Relaxed structures from a DFT study of Au on Si's site next to N on Si's site in Si (Fd-3m)

They can include metastable forms, forms that only their symmetry keeps from distorting, and reference structures, such as a clean host or a free molecule. Many lattices were held, and may come from another functional. Learned potentials proposed many of the starting structures, and made any amorphous part.

A supercell with the defect (1 Au, 1 N and 214 Si atoms, net moment 2 μB), relaxed in HSE06:
216
Lattice="16.3327 0 0 0 0 16.3327 0 -16.3327 0" pbc="T T T"
Si 0.681 -15.656 0.682
Si 6.12 -15.658 0.685
Si 11.563 -15.652 0.693
Si 3.398 -12.939 0.682
Si 8.845 -12.931 0.683
Si 14.292 -12.923 0.691
Si 0.685 -10.199 0.689
Si 6.124 -10.211 0.678
Si 11.571 -10.205 0.682
Si 3.405 -7.489 0.664
Si 8.851 -7.485 0.677
Si 14.297 -7.481 0.685
Si 0.684 -4.763 0.674
Si 6.127 -4.765 0.665
Si 11.579 -4.759 0.679
Si 3.402 -2.045 0.674
Si 8.838 -2.046 0.689
Si 14.295 -2.042 0.683
Si 15.653 -14.295 2.047
Si 7.484 -11.572 2.044
Si 12.929 -11.563 2.05
Si 4.762 -8.853 2.036
Si 10.211 -8.846 2.044
Si 2.046 -6.132 2.028
Si 7.491 -6.124 2.035
Si 12.939 -6.116 2.049
Si 4.769 -3.408 2.03
Si 15.659 -3.404 2.042
Si 2.042 -0.687 2.042
Si 12.934 -0.682 2.047
Si 4.755 -14.3 2.05
Si 10.202 -14.291 2.051
Si 2.036 -11.593 2.057
Si 15.658 -8.835 2.052
Si 10.233 -3.397 2.056
Si 7.475 -0.686 2.052
Si 3.395 -15.666 3.417
Si 8.841 -15.658 3.409
Si 14.293 -15.655 3.405
Si 0.684 -12.975 3.443
Si 6.123 -12.937 3.405
Si 11.569 -12.929 3.409
Si 3.404 -10.223 3.401
Si 8.85 -10.212 3.403
Si 14.297 -10.203 3.407
Si 0.691 -7.474 3.414
Si 6.133 -7.495 3.394
Si 11.579 -7.485 3.404
Si 3.418 -4.781 3.381
Si 8.863 -4.767 3.398
Si 14.305 -4.757 3.417
Si 0.689 -2.05 3.407
Si 6.114 -2.052 3.413
Si 11.614 -2.046 3.443
Si 2.065 -3.426 4.742
Si 2.029 -14.371 4.837
Si 7.477 -14.299 4.773
Si 12.932 -14.294 4.765
Si 4.757 -11.589 4.771
Si 10.208 -11.57 4.771
Si 15.657 -11.573 4.764
Si 2.046 -8.859 4.758
Si 7.492 -8.854 4.765
Si 12.939 -8.839 4.774
Si 4.775 -6.137 4.752
Si 10.228 -6.119 4.77
Si 15.665 -6.106 4.783
Si 7.499 -3.409 4.756
Si 13.01 -3.391 4.837
Si 4.746 -0.693 4.782
Si 10.211 -0.685 4.763
Si 15.655 -0.684 4.762
Si 6.11 -15.664 6.132
Si 11.572 -15.659 6.12
Si 3.391 -12.958 6.136
Si 8.846 -12.937 6.128
Si 14.297 -12.935 6.122
Si 0.685 -10.214 6.126
Si 6.128 -10.224 6.123
Si 11.576 -10.208 6.129
Si 3.419 -7.507 6.109
Si 8.862 -7.489 6.123
Si 14.305 -7.472 6.133
Si 6.147 -4.781 6.108
Si 11.596 -4.753 6.136
Si 0.716 -4.748 6.139
Si 3.389 -2.077 6.139
Si 8.853 -2.045 6.125
Si 0.667 -15.78 6.232
Si 14.419 -2.029 6.231
Si 4.691 -14.37 7.499
Si 10.213 -14.297 7.488
Si 15.65 -14.307 7.492
Si 2.037 -11.583 7.491
Si 7.471 -11.594 7.491
Si 12.937 -11.575 7.49
Si 4.771 -8.86 7.48
Si 10.233 -8.831 7.491
Si 15.66 -8.846 7.486
Si 2.066 -6.145 7.462
Si 7.498 -6.131 7.482
Si 13.01 -6.051 7.498
Si 4.786 -3.427 7.462
Si 10.22 -3.4 7.49
Si 7.484 -0.688 7.484
Si 12.943 -0.681 7.488
Si 15.982 -3.249 7.637
Si 1.889 -1.01 7.636
N 0.987 -2.35 8.534
Si 8.845 -15.656 8.846
Si 14.234 -15.598 8.827
Si 6.085 -12.974 8.843
Si 3.402 -10.214 8.843
Si 8.838 -10.199 8.842
Si 14.295 -10.207 8.848
Si 0.69 -7.481 8.838
Si 6.113 -7.475 8.837
Si 11.614 -7.444 8.843
Si 8.853 -4.764 8.844
Si 3.388 -4.748 8.812
Si 6.121 -2.05 8.84
Si 3.295 -15.78 8.86
Si 0.675 -12.944 8.853
Si 11.555 -12.916 8.851
Si 14.419 -4.655 8.859
Si 11.581 -2.037 8.851
Si 1.888 -3.248 9.875
Si 2.035 -14.308 10.21
Si 7.48 -14.295 10.206
Si 12.91 -14.271 10.225
Si 4.763 -11.573 10.204
Si 10.195 -11.555 10.211
Si 15.652 -11.571 10.209
Si 2.042 -8.848 10.202
Si 7.475 -8.836 10.202
Si 12.934 -8.841 10.206
Si 4.746 -6.106 10.196
Si 10.212 -6.124 10.204
Si 15.655 -6.124 10.205
Si 7.486 -3.404 10.202
Si 12.945 -3.397 10.208
Si 4.764 -0.683 10.205
Si 10.209 -0.681 10.209
Au 15.61 -0.638 10.249
Si 0.668 -4.653 11.44
Si 3.295 -2.028 11.441
Si 6.122 -15.654 11.568
Si 0.699 -15.599 11.627
Si 11.553 -15.643 11.577
Si 3.405 -12.935 11.561
Si 8.835 -12.923 11.568
Si 14.283 -12.916 11.578
Si 0.68 -10.207 11.566
Si 6.119 -10.203 11.563
Si 11.564 -10.196 11.568
Si 3.394 -7.472 11.555
Si 8.843 -7.479 11.563
Si 14.293 -7.484 11.567
Si 6.112 -4.756 11.556
Si 11.574 -4.767 11.561
Si 14.234 -2.058 11.625
Si 8.845 -2.042 11.566
Si 4.761 -14.294 12.927
Si 10.193 -14.284 12.937
Si 2.038 -11.575 12.922
Si 7.476 -11.562 12.932
Si 12.925 -11.554 12.936
Si 4.754 -8.838 12.921
Si 10.203 -8.837 12.93
Si 15.655 -8.841 12.925
Si 7.479 -6.116 12.922
Si 12.933 -6.122 12.926
Si 2.03 -6.05 12.85
Si 4.69 -3.39 12.85
Si 10.214 -3.399 12.922
Si 15.652 -3.397 12.914
Si 2.039 -0.68 12.917
Si 7.48 -0.683 12.926
Si 12.908 -0.661 12.95
Si 15.635 -14.271 12.951
Si 0.685 -7.444 14.247
Si 6.083 -2.046 14.246
Si 3.407 -15.659 14.288
Si 8.835 -15.654 14.297
Si 14.282 -15.643 14.306
Si 0.677 -12.916 14.304
Si 6.119 -12.93 14.292
Si 11.565 -12.925 14.295
Si 3.398 -10.208 14.283
Si 8.846 -10.205 14.29
Si 14.293 -10.195 14.297
Si 6.123 -7.483 14.283
Si 11.57 -7.48 14.291
Si 3.392 -4.752 14.264
Si 8.847 -4.759 14.282
Si 14.298 -4.767 14.286
Si 0.677 -2.037 14.28
Si 11.555 -2.038 14.303
Si 2.038 -14.297 15.646
Si 2.037 -8.831 15.627
Si 7.483 -8.846 15.649
Si 4.757 -6.119 15.633
Si 10.209 -6.118 15.65
Si 15.657 -6.125 15.648
Si 2.038 -3.4 15.641
Si 7.47 -3.397 15.627
Si 12.939 -3.398 15.644
Si 4.765 -0.686 15.648
Si 7.478 -14.291 15.658
Si 12.924 -14.284 15.667
Si 4.755 -11.57 15.652
Si 10.205 -11.565 15.656
Si 15.65 -11.555 15.665
Si 12.93 -8.837 15.658
Si 10.195 -0.678 15.666
Si 15.651 -0.68 15.651

A supercell with the defect (1 Au, 1 N and 214 Si atoms), relaxed in HSE06:
216
Lattice="16.3327 0 0 0 0 16.3327 0 -16.3327 0" pbc="T T T"
Si 0.676 -15.66 0.672
Si 6.106 -15.66 0.667
Si 11.564 -15.656 0.689
Si 3.398 -12.944 0.669
Si 8.844 -12.936 0.685
Si 14.291 -12.931 0.684
Si 0.684 -10.202 0.684
Si 6.124 -10.211 0.676
Si 11.569 -10.212 0.687
Si 3.402 -7.485 0.663
Si 8.849 -7.487 0.678
Si 14.293 -7.487 0.704
Si 0.68 -4.753 0.664
Si 6.123 -4.764 0.665
Si 11.574 -4.759 0.69
Si 3.395 -2.042 0.662
Si 8.828 -2.047 0.699
Si 14.292 -2.042 0.679
Si 4.757 -14.299 2.041
Si 15.654 -14.296 2.043
Si 2.039 -11.596 2.048
Si 7.486 -11.571 2.042
Si 12.932 -11.572 2.049
Si 4.763 -8.85 2.031
Si 10.212 -8.845 2.045
Si 2.046 -6.119 2.02
Si 7.491 -6.122 2.035
Si 4.767 -3.401 2.023
Si 15.659 -3.398 2.04
Si 2.041 -0.685 2.037
Si 12.935 -0.682 2.047
Si 10.208 -14.294 2.051
Si 15.66 -8.841 2.053
Si 12.938 -6.111 2.06
Si 10.231 -3.394 2.066
Si 7.47 -0.683 2.056
Si 3.4 -15.665 3.41
Si 8.86 -15.66 3.422
Si 14.296 -15.655 3.405
Si 0.688 -12.975 3.437
Si 6.129 -12.94 3.399
Si 11.572 -12.936 3.414
Si 3.408 -10.224 3.391
Si 8.852 -10.211 3.403
Si 14.297 -10.205 3.402
Si 0.693 -7.466 3.402
Si 6.135 -7.493 3.392
Si 11.578 -7.484 3.409
Si 3.418 -4.773 3.378
Si 8.863 -4.765 3.403
Si 14.308 -4.748 3.422
Si 0.691 -2.047 3.406
Si 6.111 -2.049 3.415
Si 11.621 -2.044 3.452
Si 2.054 -8.847 4.741
Si 4.78 -6.127 4.747
Si 2.065 -3.422 4.744
Si 2.038 -14.366 4.831
Si 7.487 -14.299 4.771
Si 12.945 -14.294 4.775
Si 4.766 -11.587 4.762
Si 10.212 -11.571 4.77
Si 15.667 -11.561 4.751
Si 7.497 -8.85 4.763
Si 12.941 -8.842 4.772
Si 10.23 -6.115 4.774
Si 15.667 -6.106 4.779
Si 7.505 -3.401 4.758
Si 4.745 -0.69 4.782
Si 10.248 -0.68 4.798
Si 15.662 -0.679 4.766
Si 13.018 -3.383 4.851
Si 6.117 -15.663 6.128
Si 3.4 -12.95 6.128
Si 8.859 -12.943 6.129
Si 14.305 -12.909 6.106
Si 0.691 -10.194 6.109
Si 6.137 -10.224 6.119
Si 11.576 -10.207 6.128
Si 3.428 -7.503 6.099
Si 8.864 -7.485 6.125
Si 14.304 -7.471 6.128
Si 0.719 -4.754 6.138
Si 6.15 -4.772 6.108
Si 11.601 -4.751 6.141
Si 3.386 -2.07 6.142
Si 8.865 -2.042 6.132
Si 0.679 -15.772 6.227
Si 11.634 -15.66 6.181
Si 14.441 -2.027 6.249
Si 4.697 -14.365 7.489
Si 10.229 -14.299 7.499
Si 15.695 -14.245 7.457
Si 7.48 -11.597 7.488
Si 12.943 -11.568 7.489
Si 2.061 -11.541 7.465
Si 4.786 -8.848 7.473
Si 10.232 -8.832 7.491
Si 15.663 -8.84 7.479
Si 2.071 -6.15 7.455
Si 7.506 -6.119 7.481
Si 13.01 -6.056 7.499
Si 4.784 -3.423 7.462
Si 10.24 -3.386 7.499
Si 7.491 -0.684 7.486
Si 15.988 -3.262 7.643
Si 1.884 -1.011 7.642
Si 13.048 -0.672 7.592
N 0.994 -2.36 8.528
Si 3.299 -15.771 8.848
Si 6.091 -12.974 8.839
Si 0.703 -12.881 8.824
Si 3.419 -10.194 8.837
Si 8.842 -10.203 8.842
Si 14.297 -10.195 8.843
Si 0.693 -7.48 8.834
Si 6.124 -7.467 8.835
Si 11.608 -7.445 8.844
Si 3.389 -4.754 8.808
Si 8.862 -4.754 8.847
Si 6.121 -2.047 8.838
Si 8.855 -15.658 8.851
Si 14.382 -15.491 8.893
Si 11.569 -12.914 8.854
Si 14.413 -4.665 8.864
Si 11.612 -2.039 8.881
Si 1.883 -3.261 9.869
Si 7.483 -14.296 10.204
Si 12.928 -14.254 10.248
Si 2.073 -14.241 10.165
Si 4.776 -11.56 10.194
Si 10.201 -11.557 10.214
Si 15.656 -11.552 10.204
Si 2.048 -8.842 10.197
Si 7.474 -8.841 10.2
Si 12.932 -8.837 10.206
Si 4.749 -6.106 10.194
Si 10.19 -6.145 10.207
Si 15.655 -6.131 10.204
Si 12.912 -3.464 10.234
Si 7.488 -3.398 10.202
Si 4.761 -0.678 10.199
Si 10.219 -0.681 10.214
Au 15.494 -0.676 10.37
Si 0.663 -4.663 11.446
Si 3.278 -2.027 11.419
Si 0.637 -15.487 11.478
Si 6.122 -15.655 11.563
Si 11.577 -15.66 11.586
Si 3.424 -12.907 11.556
Si 8.842 -12.931 11.569
Si 14.272 -12.87 11.587
Si 0.684 -10.196 11.564
Si 6.124 -10.204 11.562
Si 11.556 -10.185 11.571
Si 3.398 -7.47 11.555
Si 8.822 -7.487 11.566
Si 14.29 -7.484 11.57
Si 11.542 -4.806 11.57
Si 6.106 -4.747 11.553
Si 8.849 -2.043 11.568
Si 14.197 -2.166 11.659
Si 2.028 -6.055 12.85
Si 4.677 -3.382 12.842
Si 1.936 -0.67 12.812
Si 4.754 -14.294 12.915
Si 10.206 -14.293 12.933
Si 15.612 -14.253 12.931
Si 2.038 -11.568 12.918
Si 7.476 -11.571 12.928
Si 12.911 -11.53 12.949
Si 4.755 -8.84 12.919
Si 10.19 -8.836 12.935
Si 15.654 -8.837 12.928
Si 7.467 -6.111 12.922
Si 12.921 -6.139 12.937
Si 15.625 -3.462 12.946
Si 10.207 -3.408 12.929
Si 7.479 -0.682 12.924
Si 12.9 -0.714 12.959
Si 3.347 -15.659 14.225
Si 0.647 -2.039 14.246
Si 6.075 -2.043 14.238
Si 8.839 -15.657 14.295
Si 14.275 -15.659 14.281
Si 0.672 -12.914 14.292
Si 6.114 -12.937 14.289
Si 11.565 -12.926 14.296
Si 3.398 -10.206 14.282
Si 8.841 -10.212 14.291
Si 14.289 -10.184 14.305
Si 6.119 -7.482 14.283
Si 11.56 -7.488 14.3
Si 0.683 -7.445 14.252
Si 8.837 -4.759 14.286
Si 14.289 -4.805 14.316
Si 3.387 -4.749 14.258
Si 11.537 -2.044 14.322
Si 2.028 -14.299 15.631
Si 4.756 -11.571 15.647
Si 2.036 -8.832 15.627
Si 7.481 -8.845 15.647
Si 4.753 -6.115 15.63
Si 2.028 -3.385 15.619
Si 7.461 -3.394 15.629
Si 4.729 -0.679 15.611
Si 15.644 -0.681 15.639
Si 7.478 -14.293 15.654
Si 12.927 -14.293 15.654
Si 10.203 -11.57 15.658
Si 15.645 -11.556 15.659
Si 12.925 -8.836 15.671
Si 10.204 -6.115 15.655
Si 15.653 -6.144 15.669
Si 12.931 -3.407 15.652
Si 10.182 -0.684 15.677
